Relaxed structures from a DFT study of P at the (20-21)[1-210] symmetric tilt grain boundary in hcp Ru

They can include metastable forms and reference structures, such as a clean host or a free molecule. Learned potentials proposed many of the starting structures, and made any amorphous part.

A periodic cell (PRu131), relaxed in r2SCAN with the first 18 atoms held:
132
Lattice="8.1123 0 0 -4.0562 8.8405 0 0 0 25.0707" pbc="T T T"
Ru 1.352 1.648 0
Ru 4.056 1.648 0
Ru 6.76 1.648 0
Ru -1.352 8.221 0
Ru 1.352 8.221 0
Ru 4.056 8.221 0
Ru -1.352 4.112 1.175
Ru 1.352 4.112 1.175
Ru 4.056 4.112 1.175
Ru -2.704 6.351 1.331
Ru 0 6.351 1.331
Ru 2.704 6.351 1.331
Ru -2.704 6.351 23.74
Ru 0 6.351 23.74
Ru 2.704 6.351 23.74
Ru -1.352 4.112 23.895
Ru 1.352 4.112 23.895
Ru 4.056 4.112 23.895
Ru 1.348 0.005 2.207
Ru 4.054 0.006 2.205
Ru 6.759 0.006 2.207
Ru 2.704 2.249 2.37
Ru 5.409 2.249 2.369
Ru 0 2.25 2.371
Ru -0.001 4.718 3.391
Ru 2.704 4.717 3.391
Ru 5.407 4.718 3.391
Ru -1.353 6.998 3.523
Ru 1.351 6.998 3.523
Ru 4.055 6.998 3.525
Ru -0.002 0.621 4.487
Ru 2.703 0.62 4.487
Ru 5.403 0.62 4.487
Ru 1.353 2.872 4.665
Ru 4.056 2.874 4.673
Ru 6.76 2.871 4.666
Ru -1.356 5.361 5.621
Ru 1.349 5.361 5.62
Ru 4.053 5.364 5.622
Ru -2.704 7.624 5.81
Ru 0 7.621 5.813
Ru 2.704 7.624 5.81
Ru 1.349 1.243 6.735
Ru 4.053 1.238 6.742
Ru 6.757 1.242 6.737
Ru 0.001 3.501 6.926
Ru 2.704 3.5 6.928
Ru 5.409 3.501 6.928
Ru -2.706 5.995 7.879
Ru -0.003 5.993 7.875
Ru 2.701 5.996 7.879
Ru -1.352 8.246 8.065
Ru 1.351 8.245 8.066
Ru 4.057 8.247 8.057
Ru -0.002 1.86 9.022
Ru 2.701 1.866 9.034
Ru 5.407 1.865 9.034
Ru 1.351 4.139 9.15
Ru -1.354 4.138 9.15
Ru 4.055 4.141 9.153
Ru -1.363 6.609 10.195
Ru 1.359 6.611 10.195
Ru 4.053 6.625 10.165
Ru 1.347 0.024 10.342
Ru 6.765 0.024 10.342
Ru -0.001 8.839 10.351
P -0.002 4.821 11.059
Ru 1.323 2.52 11.248
Ru 4.053 2.49 11.212
Ru 6.782 2.518 11.246
Ru 2.759 4.741 11.385
Ru 5.348 4.741 11.385
Ru -0.001 0.617 12.545
Ru 2.689 0.638 12.538
Ru 5.421 0.638 12.538
Ru -2.715 7.201 12.547
Ru -0.002 7.207 12.543
Ru 2.709 7.202 12.546
Ru 0.001 4.619 13.357
Ru 2.742 4.708 13.725
Ru 5.37 4.709 13.725
Ru 1.355 2.453 13.889
Ru 4.054 2.463 13.878
Ru 6.754 2.454 13.888
Ru -2.699 8.802 14.748
Ru 0 8.809 14.722
Ru 2.698 8.801 14.747
Ru -1.325 6.548 14.842
Ru 1.323 6.55 14.845
Ru 4.054 6.566 14.917
Ru -1.342 4.114 15.896
Ru 1.342 4.113 15.897
Ru 4.056 4.104 15.931
Ru -0.001 1.831 16.058
Ru 2.704 1.83 16.062
Ru 5.407 1.83 16.061
Ru -1.35 8.202 17.001
Ru 1.349 8.204 17.001
Ru 4.056 8.204 17.015
Ru -2.701 5.958 17.187
Ru -0.001 5.952 17.179
Ru 2.698 5.959 17.187
Ru 0.001 3.472 18.147
Ru 2.696 3.478 18.138
Ru 5.419 3.478 18.138
Ru 1.351 1.212 18.335
Ru 4.055 1.212 18.336
Ru 6.757 1.211 18.334
Ru -2.701 7.599 19.261
Ru 0.001 7.596 19.261
Ru 2.702 7.599 19.261
Ru -1.352 5.34 19.448
Ru 1.347 5.34 19.448
Ru 4.054 5.34 19.442
Ru 1.354 2.854 20.405
Ru 4.056 2.854 20.406
Ru 6.76 2.853 20.405
Ru -0.001 0.602 20.584
Ru 2.704 0.603 20.583
Ru 5.406 0.604 20.584
Ru -1.352 6.986 21.549
Ru 1.351 6.987 21.548
Ru 4.056 6.986 21.547
Ru -0.001 4.708 21.679
Ru 2.704 4.707 21.677
Ru 5.407 4.708 21.677
Ru -0.001 2.243 22.702
Ru 2.703 2.245 22.698
Ru 5.409 2.244 22.699
Ru 1.349 0 22.863
Ru 4.054 0 22.864
Ru 2.703 8.839 22.864

A periodic cell (PRu131), relaxed in r2SCAN with the first 18 atoms held:
132
Lattice="8.1123 0 0 -4.0562 8.8405 0 0 0 25.0707" pbc="T T T"
Ru 1.352 1.648 0
Ru 4.056 1.648 0
Ru 6.76 1.648 0
Ru -1.352 8.221 0
Ru 1.352 8.221 0
Ru 4.056 8.221 0
Ru -1.352 4.112 1.175
Ru 1.352 4.112 1.175
Ru 4.056 4.112 1.175
Ru -2.704 6.351 1.331
Ru 0 6.351 1.331
Ru 2.704 6.351 1.331
Ru -2.704 6.351 23.74
Ru 0 6.351 23.74
Ru 2.704 6.351 23.74
Ru -1.352 4.112 23.895
Ru 1.352 4.112 23.895
Ru 4.056 4.112 23.895
Ru 4.051 -0.001 2.207
Ru 6.76 -0.001 2.207
Ru -2.707 8.839 2.207
Ru 0.001 2.243 2.366
Ru 2.703 2.244 2.365
Ru 5.408 2.243 2.37
Ru -0.001 4.706 3.388
Ru 2.703 4.706 3.388
Ru 5.407 4.705 3.39
Ru -1.353 6.987 3.52
Ru 1.351 6.987 3.524
Ru 4.056 6.987 3.52
Ru -0.004 0.602 4.482
Ru 2.702 0.602 4.482
Ru 5.405 0.605 4.486
Ru 1.352 2.853 4.665
Ru 4.056 2.852 4.663
Ru 6.76 2.852 4.663
Ru -1.355 5.341 5.617
Ru 1.349 5.341 5.62
Ru 4.052 5.341 5.616
Ru -2.704 7.598 5.808
Ru 0 7.602 5.803
Ru 2.704 7.602 5.803
Ru 1.349 1.213 6.745
Ru 4.043 1.219 6.744
Ru 6.766 1.219 6.745
Ru 0.001 3.475 6.917
Ru 2.703 3.475 6.917
Ru 5.408 3.482 6.913
Ru -2.707 5.956 7.88
Ru 0.001 5.96 7.872
Ru 2.698 5.961 7.873
Ru -1.351 8.196 8.066
Ru 1.351 8.2 8.056
Ru 4.054 8.197 8.065
Ru -0.027 1.825 8.994
Ru 2.725 1.826 8.994
Ru 5.405 1.82 9.009
Ru -1.352 4.109 9.144
Ru 4.053 4.109 9.144
Ru 1.35 4.104 9.17
Ru -1.352 6.558 10.183
Ru 1.349 6.557 10.177
Ru 4.053 6.557 10.182
Ru -2.705 8.806 10.326
Ru 0.001 8.812 10.331
Ru 2.701 8.812 10.33
P 1.357 2.39 11.138
Ru 4.072 2.466 11.194
Ru 6.736 2.466 11.194
Ru -0.004 4.7 11.354
Ru 2.704 4.702 11.355
Ru 5.406 4.71 11.367
Ru -0.019 0.633 12.523
Ru 2.723 0.632 12.525
Ru 5.407 0.603 12.534
Ru -2.708 7.207 12.526
Ru -0.007 7.171 12.539
Ru 2.706 7.174 12.54
Ru 5.408 4.748 13.718
Ru -0.006 4.764 13.739
Ru 2.71 4.763 13.738
Ru 1.349 2.52 13.818
Ru 4.058 2.496 13.862
Ru 6.754 2.497 13.861
Ru 1.352 0.011 14.725
Ru 4.052 0.006 14.73
Ru 6.765 0.007 14.73
Ru -1.36 6.615 14.913
Ru 1.352 6.619 14.918
Ru 4.061 6.614 14.913
Ru -1.353 4.14 15.919
Ru 1.352 4.135 15.909
Ru 4.056 4.139 15.92
Ru 0.004 1.861 16.04
Ru 2.698 1.861 16.04
Ru 5.408 1.86 16.046
Ru -1.352 8.243 17.016
Ru 1.352 8.241 17.019
Ru 4.055 8.243 17.016
Ru -2.705 5.99 17.197
Ru 0 5.987 17.197
Ru 2.702 5.987 17.197
Ru 0.001 3.497 18.149
Ru 2.705 3.497 18.149
Ru 5.41 3.496 18.152
Ru 1.349 1.241 18.332
Ru 4.053 1.24 18.335
Ru 6.759 1.239 18.336
Ru -2.703 7.62 19.264
Ru 0 7.621 19.265
Ru 2.706 7.621 19.265
Ru -1.354 5.359 19.453
Ru 1.35 5.36 19.451
Ru 4.053 5.359 19.454
Ru 1.353 2.87 20.406
Ru 4.057 2.869 20.408
Ru 6.761 2.87 20.408
Ru -0.001 0.62 20.586
Ru 2.703 0.62 20.586
Ru 5.407 0.62 20.586
Ru -1.353 6.998 21.551
Ru 1.351 6.998 21.551
Ru 4.056 6.998 21.551
Ru -0.001 4.718 21.681
Ru 2.704 4.718 21.681
Ru 5.408 4.719 21.681
Ru 0 2.249 22.701
Ru 2.704 2.25 22.701
Ru 5.408 2.25 22.7
Ru 1.35 0.007 22.865
Ru 4.054 0.007 22.865
Ru 6.759 0.006 22.865

A periodic cell (PRu131), relaxed in r2SCAN with the first 18 atoms held:
132
Lattice="8.1123 0 0 -4.0562 8.8405 0 0 0 25.0707" pbc="T T T"
Ru 1.352 1.648 0
Ru 4.056 1.648 0
Ru 6.76 1.648 0
Ru -1.352 8.221 0
Ru 1.352 8.221 0
Ru 4.056 8.221 0
Ru -1.352 4.112 1.175
Ru 1.352 4.112 1.175
Ru 4.056 4.112 1.175
Ru -2.704 6.351 1.331
Ru 0 6.351 1.331
Ru 2.704 6.351 1.331
Ru -2.704 6.351 23.74
Ru 0 6.351 23.74
Ru 2.704 6.351 23.74
Ru -1.352 4.112 23.895
Ru 1.352 4.112 23.895
Ru 4.056 4.112 23.895
Ru 1.348 0.005 2.206
Ru 4.053 0.006 2.204
Ru 6.759 0.005 2.206
Ru 2.704 2.249 2.37
Ru 5.408 2.25 2.369
Ru 0 2.252 2.373
Ru -0.001 4.72 3.389
Ru 2.704 4.719 3.39
Ru 5.406 4.72 3.39
Ru -1.353 7 3.52
Ru 1.352 7 3.52
Ru 4.055 7.001 3.53
Ru -0.002 0.62 4.487
Ru 2.701 0.622 4.482
Ru 5.406 0.623 4.482
Ru 1.352 2.874 4.66
Ru 4.056 2.874 4.667
Ru 6.76 2.875 4.66
Ru -1.356 5.363 5.617
Ru 1.349 5.362 5.616
Ru 4.053 5.362 5.626
Ru -2.697 7.628 5.816
Ru 0.001 7.622 5.808
Ru 2.698 7.627 5.817
Ru 1.346 1.249 6.73
Ru 4.053 1.246 6.727
Ru 6.759 1.25 6.73
Ru 0.001 3.504 6.922
Ru 2.704 3.502 6.921
Ru 5.408 3.501 6.921
Ru -2.707 5.985 7.879
Ru -0.001 5.988 7.874
Ru 2.702 5.986 7.879
Ru -1.348 8.245 8.047
Ru 1.348 8.245 8.047
Ru 4.057 8.231 8.054
Ru -0.003 1.883 9.008
Ru 2.707 1.863 9.034
Ru 5.401 1.863 9.035
Ru -1.354 4.147 9.156
Ru 1.353 4.146 9.157
Ru 4.054 4.123 9.156
Ru -1.334 6.633 10.195
Ru 1.331 6.633 10.196
Ru 4.054 6.594 10.159
P 0 8.819 10.211
Ru 1.286 0.013 10.331
Ru 6.826 0.013 10.329
Ru 1.344 2.5 11.213
Ru 4.052 2.502 11.212
Ru 6.76 2.501 11.213
Ru -0.001 4.741 11.362
Ru 2.701 4.752 11.355
Ru 5.407 4.752 11.354
Ru 0 0.61 12.539
Ru 2.72 0.577 12.48
Ru 5.386 0.577 12.477
Ru -2.714 7.172 12.54
Ru 2.706 7.172 12.539
Ru -0.005 7.124 12.575
Ru -0.001 4.689 13.726
Ru 2.703 4.703 13.708
Ru 5.406 4.704 13.707
Ru 4.053 2.45 13.853
Ru 1.363 2.459 13.858
Ru 6.743 2.458 13.857
Ru -2.691 8.814 14.72
Ru -0.001 8.808 14.724
Ru 2.689 8.813 14.718
Ru -1.355 6.562 14.911
Ru 1.349 6.563 14.911
Ru 4.054 6.573 14.901
Ru -1.358 4.097 15.924
Ru 1.354 4.097 15.925
Ru 4.055 4.101 15.917
Ru -0.002 1.82 16.04
Ru 2.703 1.822 16.05
Ru 5.405 1.822 16.05
Ru -1.353 8.207 17.012
Ru 1.35 8.207 17.012
Ru 4.054 8.21 17.005
Ru -2.708 5.957 17.193
Ru -0.003 5.955 17.193
Ru 2.702 5.956 17.192
Ru 0 3.469 18.148
Ru 2.706 3.471 18.152
Ru 5.407 3.47 18.151
Ru 1.349 1.212 18.334
Ru 4.053 1.211 18.336
Ru 6.757 1.212 18.334
Ru -2.703 7.597 19.262
Ru 0 7.596 19.264
Ru 2.703 7.596 19.262
Ru -1.356 5.337 19.451
Ru 1.349 5.336 19.451
Ru 4.053 5.338 19.452
Ru 1.352 2.851 20.408
Ru 4.056 2.851 20.409
Ru 6.76 2.851 20.408
Ru -0.002 0.601 20.584
Ru 2.702 0.602 20.585
Ru 5.406 0.602 20.585
Ru -1.354 6.985 21.549
Ru 1.352 6.986 21.549
Ru 4.055 6.985 21.55
Ru -0.001 4.707 21.68
Ru 2.703 4.707 21.681
Ru 5.407 4.706 21.68
Ru -0.001 2.244 22.702
Ru 2.703 2.243 22.703
Ru 5.407 2.243 22.704
Ru -2.707 8.839 22.863
Ru -0.002 8.839 22.864
Ru 2.702 8.839 22.863

A periodic cell (PRu131), relaxed in r2SCAN with the first 18 atoms held:
132
Lattice="8.1123 0 0 -4.0562 8.8405 0 0 0 25.0707" pbc="T T T"
Ru 1.352 1.648 0
Ru 4.056 1.648 0
Ru 6.76 1.648 0
Ru -1.352 8.221 0
Ru 1.352 8.221 0
Ru 4.056 8.221 0
Ru -1.352 4.112 1.175
Ru 1.352 4.112 1.175
Ru 4.056 4.112 1.175
Ru -2.704 6.351 1.331
Ru 0 6.351 1.331
Ru 2.704 6.351 1.331
Ru -2.704 6.351 23.74
Ru 0 6.351 23.74
Ru 2.704 6.351 23.74
Ru -1.352 4.112 23.895
Ru 1.352 4.112 23.895
Ru 4.056 4.112 23.895
Ru 1.349 0.002 2.208
Ru 4.053 0.002 2.207
Ru 6.758 0.002 2.208
Ru 0 2.247 2.369
Ru 2.704 2.246 2.37
Ru 5.409 2.247 2.37
Ru -0.001 4.712 3.392
Ru 2.704 4.712 3.391
Ru 5.407 4.712 3.391
Ru -1.353 6.992 3.525
Ru 1.353 6.992 3.524
Ru 4.056 6.992 3.523
Ru -0.002 0.61 4.488
Ru 2.702 0.611 4.489
Ru 5.405 0.611 4.489
Ru 1.354 2.862 4.666
Ru 4.057 2.862 4.666
Ru 6.761 2.861 4.667
Ru -1.355 5.351 5.623
Ru 1.349 5.351 5.623
Ru 4.053 5.35 5.621
Ru -2.701 7.61 5.812
Ru 0.001 7.611 5.815
Ru 2.704 7.609 5.812
Ru 1.347 1.228 6.739
Ru 4.053 1.226 6.742
Ru 6.759 1.228 6.739
Ru 0.001 3.489 6.925
Ru 2.705 3.487 6.926
Ru 5.41 3.487 6.925
Ru -2.703 5.974 7.88
Ru -0.002 5.973 7.886
Ru 2.701 5.975 7.88
Ru -1.365 8.229 8.08
Ru 1.366 8.229 8.079
Ru 4.058 8.224 8.07
Ru 2.697 1.849 9.024
Ru 5.411 1.849 9.024
Ru -0.002 1.851 9.019
Ru -1.351 4.117 9.158
Ru 1.35 4.118 9.158
Ru 4.056 4.13 9.154
Ru -1.359 6.586 10.177
Ru 1.357 6.587 10.177
Ru 4.055 6.593 10.188
Ru 0 8.834 10.329
Ru -2.715 8.835 10.35
Ru 2.716 8.835 10.351
Ru 1.322 2.473 11.238
Ru 4.053 2.49 11.202
Ru 6.784 2.474 11.239
Ru 0 4.728 11.362
Ru 2.694 4.709 11.364
Ru 5.417 4.709 11.364
P -0.001 0.412 12.534
Ru 2.807 0.624 12.536
Ru 5.302 0.625 12.536
Ru -2.71 7.202 12.534
Ru -0.004 7.182 12.534
Ru 2.704 7.201 12.536
Ru -0.003 4.727 13.708
Ru 2.692 4.708 13.707
Ru 5.415 4.709 13.707
Ru 1.32 2.47 13.832
Ru 6.782 2.473 13.834
Ru 4.052 2.489 13.868
Ru -2.717 8.833 14.72
Ru -0.002 8.832 14.741
Ru 2.713 8.833 14.72
Ru -1.361 6.586 14.896
Ru 1.355 6.585 14.894
Ru 4.053 6.593 14.883
Ru -1.354 4.117 15.914
Ru 1.347 4.116 15.912
Ru 4.053 4.129 15.917
Ru 2.695 1.848 16.046
Ru 5.41 1.847 16.047
Ru -0.003 1.849 16.052
Ru -1.369 8.228 16.992
Ru 1.363 8.228 16.992
Ru 4.053 8.223 17.002
Ru -2.706 5.974 17.191
Ru -0.004 5.973 17.184
Ru 2.698 5.974 17.19
Ru -0.001 3.488 18.146
Ru 2.703 3.486 18.146
Ru 5.407 3.486 18.146
Ru 1.346 1.227 18.332
Ru 4.052 1.224 18.329
Ru 6.758 1.227 18.331
Ru -2.703 7.609 19.259
Ru 0 7.61 19.256
Ru 2.702 7.609 19.259
Ru 1.348 5.35 19.447
Ru 4.052 5.349 19.449
Ru -1.356 5.351 19.447
Ru 1.352 2.861 20.404
Ru 4.056 2.861 20.405
Ru 6.759 2.861 20.405
Ru -0.002 0.61 20.583
Ru 2.703 0.611 20.581
Ru 5.405 0.611 20.581
Ru -1.355 6.992 21.547
Ru 1.351 6.992 21.547
Ru 4.054 6.993 21.548
Ru -0.002 4.712 21.678
Ru 2.703 4.712 21.679
Ru 5.406 4.712 21.679
Ru -0.001 2.247 22.701
Ru 2.703 2.246 22.7
Ru 5.407 2.246 22.7
Ru 1.349 0.002 22.863
Ru 4.053 0.002 22.863
Ru 6.758 0.002 22.863

A periodic cell (PRu131), relaxed in r2SCAN with the first 18 atoms held:
132
Lattice="8.1123 0 0 -4.0562 8.8405 0 0 0 25.0707" pbc="T T T"
Ru 1.352 1.648 0
Ru 4.056 1.648 0
Ru 6.76 1.648 0
Ru -1.352 8.221 0
Ru 1.352 8.221 0
Ru 4.056 8.221 0
Ru -1.352 4.112 1.175
Ru 1.352 4.112 1.175
Ru 4.056 4.112 1.175
Ru -2.704 6.351 1.331
Ru 0 6.351 1.331
Ru 2.704 6.351 1.331
Ru -2.704 6.351 23.74
Ru 0 6.351 23.74
Ru 2.704 6.351 23.74
Ru -1.352 4.112 23.895
Ru 1.352 4.112 23.895
Ru 4.056 4.112 23.895
Ru 1.349 0 2.206
Ru 4.054 -0.001 2.207
Ru 6.756 -0.001 2.207
Ru -0.002 2.244 2.367
Ru 2.705 2.244 2.366
Ru 5.407 2.246 2.377
Ru -0.001 4.711 3.388
Ru 2.703 4.71 3.387
Ru 5.407 4.709 3.391
Ru -1.354 6.991 3.52
Ru 1.351 6.988 3.526
Ru 4.056 6.99 3.521
Ru -0.004 0.604 4.482
Ru 2.701 0.604 4.481
Ru 5.405 0.598 4.489
Ru 1.352 2.856 4.664
Ru 4.054 2.859 4.667
Ru 6.763 2.859 4.666
Ru -1.358 5.345 5.62
Ru 1.347 5.348 5.615
Ru 4.054 5.346 5.619
Ru -2.705 7.599 5.811
Ru 0.001 7.602 5.812
Ru 2.702 7.602 5.811
Ru 1.348 1.212 6.726
Ru 4.052 1.214 6.733
Ru 6.756 1.214 6.735
Ru 0 3.473 6.9
Ru 2.703 3.473 6.898
Ru 5.407 3.47 6.925
Ru 0.014 5.947 7.909
Ru 2.683 5.949 7.909
Ru -2.708 5.982 7.871
Ru -1.352 8.214 8.06
Ru 1.35 8.202 8.068
Ru 4.054 8.214 8.06
P 1.353 4.038 8.906
Ru -0.003 1.838 9.023
Ru 2.702 1.838 9.023
Ru 5.405 1.84 9.014
Ru -1.411 4.12 9.164
Ru 4.109 4.12 9.165
Ru -1.359 6.594 10.18
Ru 1.348 6.636 10.168
Ru 4.058 6.594 10.18
Ru 1.35 0.006 10.331
Ru -0.009 8.838 10.336
Ru 2.71 8.838 10.335
Ru 1.347 2.504 11.19
Ru 4.056 2.476 11.213
Ru 6.75 2.477 11.213
Ru 0.048 4.701 11.308
Ru 2.65 4.703 11.306
Ru 5.404 4.733 11.379
Ru 0.006 0.621 12.535
Ru 2.693 0.622 12.536
Ru 5.406 0.616 12.539
Ru -2.709 7.19 12.54
Ru -0.009 7.199 12.529
Ru 2.705 7.199 12.53
Ru -0.017 4.737 13.67
Ru 2.719 4.737 13.669
Ru 5.407 4.729 13.718
Ru 1.348 2.496 13.852
Ru 4.049 2.491 13.861
Ru 6.76 2.49 13.861
Ru -2.705 8.838 14.738
Ru 0 8.839 14.739
Ru 2.702 8.839 14.74
Ru -1.353 6.595 14.901
Ru 1.351 6.589 14.882
Ru 4.053 6.595 14.901
Ru -1.35 4.125 15.921
Ru 1.351 4.132 15.89
Ru 4.051 4.126 15.921
Ru 5.406 1.85 16.048
Ru -0.002 1.849 16.053
Ru 2.701 1.849 16.053
Ru -1.353 8.228 17.016
Ru 1.351 8.228 17.009
Ru 4.055 8.229 17.016
Ru -2.707 5.977 17.19
Ru 0 5.976 17.188
Ru 2.699 5.976 17.188
Ru 0.002 3.49 18.147
Ru 2.703 3.489 18.147
Ru 5.409 3.49 18.145
Ru 1.349 1.231 18.336
Ru 4.052 1.229 18.335
Ru 6.758 1.229 18.335
Ru -2.704 7.612 19.263
Ru 0.001 7.612 19.263
Ru 2.704 7.612 19.263
Ru -1.355 5.353 19.449
Ru 1.349 5.352 19.45
Ru 4.052 5.353 19.449
Ru 1.352 2.863 20.407
Ru 4.056 2.864 20.405
Ru 6.761 2.864 20.405
Ru -0.003 0.613 20.586
Ru 2.703 0.612 20.586
Ru 5.407 0.613 20.586
Ru -1.353 6.993 21.549
Ru 4.055 6.993 21.549
Ru 1.351 6.994 21.55
Ru -0.001 4.714 21.68
Ru 2.703 4.714 21.68
Ru 5.407 4.713 21.68
Ru -0.001 2.247 22.701
Ru 2.703 2.248 22.701
Ru 5.408 2.248 22.701
Ru 1.349 0.004 22.865
Ru 4.053 0.004 22.864
Ru 6.758 0.003 22.864

A periodic cell (PRu131), relaxed in r2SCAN with the first 18 atoms held:
132
Lattice="8.1123 0 0 -4.0562 8.8405 0 0 0 25.0707" pbc="T T T"
Ru 1.352 1.648 0
Ru 4.056 1.648 0
Ru 6.76 1.648 0
Ru -1.352 8.221 0
Ru 1.352 8.221 0
Ru 4.056 8.221 0
Ru -1.352 4.112 1.175
Ru 1.352 4.112 1.175
Ru 4.056 4.112 1.175
Ru -2.704 6.351 1.331
Ru 0 6.351 1.331
Ru 2.704 6.351 1.331
Ru -2.704 6.351 23.74
Ru 0 6.351 23.74
Ru 2.704 6.351 23.74
Ru -1.352 4.112 23.895
Ru 1.352 4.112 23.895
Ru 4.056 4.112 23.895
Ru 1.349 0.003 2.204
Ru 4.054 0.002 2.204
Ru 6.758 0.002 2.204
Ru 0 2.246 2.368
Ru 2.704 2.246 2.365
Ru 5.408 2.246 2.364
Ru -0.001 4.713 3.387
Ru 2.701 4.712 3.388
Ru 5.408 4.712 3.388
Ru -1.353 6.992 3.516
Ru 1.352 6.992 3.517
Ru 4.056 6.991 3.519
Ru -0.003 0.609 4.48
Ru 2.702 0.609 4.48
Ru 5.406 0.609 4.48
Ru 1.353 2.859 4.656
Ru 4.057 2.862 4.657
Ru 6.76 2.86 4.656
Ru -1.357 5.347 5.612
Ru 1.351 5.347 5.611
Ru 4.053 5.347 5.613
Ru -2.705 7.604 5.803
Ru 0.002 7.607 5.8
Ru 2.707 7.604 5.803
Ru 1.349 1.224 6.726
Ru 4.053 1.228 6.725
Ru 6.758 1.225 6.726
Ru 0.002 3.482 6.912
Ru 2.706 3.487 6.916
Ru 5.41 3.486 6.916
Ru -2.694 5.977 7.889
Ru -0.001 5.968 7.874
Ru 2.691 5.977 7.889
Ru -1.351 8.227 8.041
Ru 1.351 8.228 8.042
Ru 4.057 8.226 8.049
Ru -0.002 1.832 9.013
Ru 2.704 1.846 9.01
Ru 5.404 1.847 9.012
Ru -1.349 4.101 9.138
Ru 1.349 4.101 9.137
Ru 4.055 4.117 9.151
Ru -1.365 6.576 10.123
Ru 1.361 6.577 10.125
Ru 4.054 6.582 10.166
Ru 4.056 0 10.304
Ru -2.701 8.827 10.324
Ru 2.702 8.826 10.323
Ru 1.347 2.476 11.208
Ru 4.052 2.467 11.211
Ru 6.759 2.476 11.208
Ru 2.7 4.71 11.349
Ru 5.412 4.711 11.348
Ru 0 4.739 11.388
Ru 0 0.596 12.534
Ru 2.692 0.603 12.529
Ru 5.42 0.607 12.528
Ru -2.703 7.163 12.531
Ru 2.697 7.165 12.529
P 0.006 7.296 12.908
Ru -0.002 4.706 13.666
Ru 2.712 4.7 13.707
Ru 5.399 4.7 13.707
Ru 1.353 2.469 13.864
Ru 4.054 2.463 13.866
Ru 6.755 2.469 13.864
Ru -2.711 8.825 14.743
Ru 2.71 8.825 14.742
Ru 4.056 0.001 14.79
Ru -1.374 6.565 14.926
Ru 1.373 6.566 14.926
Ru 4.056 6.569 14.902
Ru -1.352 4.105 15.928
Ru 1.352 4.105 15.928
Ru 4.055 4.112 15.927
Ru -0.001 1.835 16.053
Ru 2.698 1.853 16.068
Ru 5.414 1.854 16.067
Ru -1.354 8.224 17.022
Ru 1.354 8.225 17.022
Ru 4.056 8.222 17.021
Ru -2.703 5.971 17.192
Ru -0.001 5.969 17.188
Ru 2.7 5.971 17.193
Ru 0.001 3.484 18.154
Ru 2.703 3.485 18.158
Ru 5.411 3.484 18.158
Ru 1.349 1.224 18.345
Ru 4.054 1.227 18.343
Ru 6.76 1.223 18.345
Ru -2.705 7.606 19.271
Ru 0.001 7.607 19.265
Ru 2.707 7.605 19.272
Ru -1.356 5.347 19.458
Ru 1.351 5.347 19.459
Ru 4.055 5.349 19.454
Ru 1.353 2.859 20.414
Ru 4.057 2.861 20.412
Ru 6.761 2.859 20.414
Ru -0.001 0.609 20.591
Ru 2.704 0.607 20.59
Ru 5.407 0.608 20.59
Ru -1.353 6.992 21.554
Ru 1.351 6.992 21.554
Ru 4.056 6.991 21.551
Ru -0.001 4.713 21.683
Ru 2.701 4.711 21.683
Ru 5.41 4.711 21.683
Ru -0.001 2.245 22.704
Ru 2.703 2.246 22.705
Ru 5.408 2.246 22.706
Ru 1.35 0.002 22.867
Ru 4.054 0.002 22.866
Ru 6.758 0.002 22.867
